Crystal record: Na2TeI6 (R-3)

Na2TeI6 was modelled from Li2TeI6 (R-3; itself a constructed crystal) by replacing Li by Ag, then replacing Ag by Na.

Method
HSE06+D3: hybrid DFT (VASP), gave the structure
r2SCAN+D3(BJ): meta-GGA DFT (our DFT code), relaxed for itself
PET-OMat-S+D3(BJ): machine-learned potential, relaxed for itself

Computing times, on virtual CPUs of a shared AMD EPYC server
Method | k-points | One run
HSE06+D3 (VASP) | 2×2×2 | not given
r2SCAN+D3(BJ) (our DFT code) | 4×4×4 | 43 s on 1 CPU
TASK (VASP) | 4×4×4 | not given
PET-OMat-S+D3(BJ) | n/a | under 1 s on 1 CPU
One run is the wall time to compute the 9-atom cell from scratch, at fixed geometry with those k-points, plus any analysis of its bands, orbitals and charges, which differs between methods. Semilocal runs correct the energies, forces and stresses of HSE06+D3 (VASP) for a coarse k-mesh, and a single run's time leaves them out.

Spin-orbit coupling is left out of the properties listed below, though the crystal holds I and Te. The formation energy's elemental references include the I2 molecule. HSE06+D3 (VASP): In tests on layered crystals, this functional mostly had a layer's own lattice within 1%, but put the layers 2 to 3% too far apart. The HSE06+D3 k-mesh is coarse, which can put its gap about 0.05 eV off.

Structure
Trigonal, R-3 (No. 148, hexagonal axes), with a = 7.741 Å, c = 20.756 Å
Na 6c (0, 0, 0.3263)
Te 3a (0, 0, 0)
I 18f (0.0151, 0.3145, 0.0835)

Na has 6 I at 3.19 to 3.21 Å; Te has 6 I at 2.94 Å.

Properties
Property | Method and value
Band gap (eV) | HSE06+D3 gives 2.74, r2SCAN+D3(BJ) gives 2.18
Formation energy (eV/atom) | r2SCAN+D3(BJ) gives −0.992, PET-OMat-S+D3(BJ) gives −0.957
Volume per atom (Å³) | HSE06+D3 gives 39.89, r2SCAN+D3(BJ) gives 38.53, PET-OMat-S+D3(BJ) gives 37.30
Bulk modulus (GPa) | HSE06+D3 gives 8, r2SCAN+D3(BJ) gives 12, PET-OMat-S+D3(BJ) gives 12
Harmonic-mean electron mass (m_e) | HSE06+D3 gives 1.736

In HSE06+D3 the gap is indirect; the valence edge is mainly I p; the conduction edge is mainly Te p and I p. r2SCAN+rVV10 in the program VASP has no result, as its relaxation didn't settle in 14 steps.

Stability
At 0 K, rVV10 in our DFT code finds no imaginary vibration at the zone centre.